Relaxed surfaces of IrW (P2/m)

Miller indices refer to the conventional cell with roughly a = 4.8 Å, b = 2.8 Å, c = 58.1 Å, beta = 89.9°. A slab's termination, or an adsorbate's site, needn't be the most stable one. Unless it was free, the lattice is the bulk crystal's, which may come from another functional.

A (001) slab (26 Ir and 26 W atoms), relaxed in r2SCAN:
52
Lattice="2.7648 0 0 0 4.8263 0 0 0 70.5183" pbc="T T F"
Ir 0 0.672 7.442
Ir 1.382 3.072 7.441
W 0 3.892 9.508
W 1.382 1.475 9.568
Ir 0 0.743 11.837
W 1.382 3.139 11.952
W 1.382 1.495 14.1
Ir 0 3.9 14.111
Ir 0 0.769 16.329
W 1.382 3.159 16.355
W 1.382 1.498 18.554
Ir 0 3.895 18.569
Ir 0 0.776 20.788
W 1.382 3.166 20.796
W 1.382 1.503 23.009
Ir 0 3.896 23.017
Ir 0 0.779 25.241
W 1.382 3.171 25.245
W 1.382 1.506 27.465
Ir 0 3.899 27.468
Ir 0 0.781 29.694
W 1.382 3.173 29.696
W 1.382 1.508 31.92
Ir 0 3.901 31.92
Ir 0 0.781 34.146
W 1.382 3.174 34.147
W 1.382 1.509 36.371
Ir 0 3.901 36.372
Ir 0 0.782 38.598
W 1.382 3.174 38.599
W 1.382 1.509 40.823
Ir 0 3.901 40.825
Ir 0 0.784 43.05
W 1.382 3.176 43.053
W 1.382 1.511 45.273
Ir 0 3.903 45.277
Ir 0 0.786 47.501
W 1.382 3.18 47.509
W 1.382 1.517 49.722
Ir 0 3.907 49.73
Ir 0 0.787 51.949
W 1.382 3.185 51.965
W 1.382 1.523 54.164
Ir 0 3.914 54.189
Ir 0 0.782 56.407
W 1.382 3.187 56.418
W 1.382 1.543 58.566
Ir 0 3.94 58.681
W 0 0.79 61.011
W 1.382 3.208 60.95
Ir 1.382 1.61 63.077
Ir 0 4.011 63.076
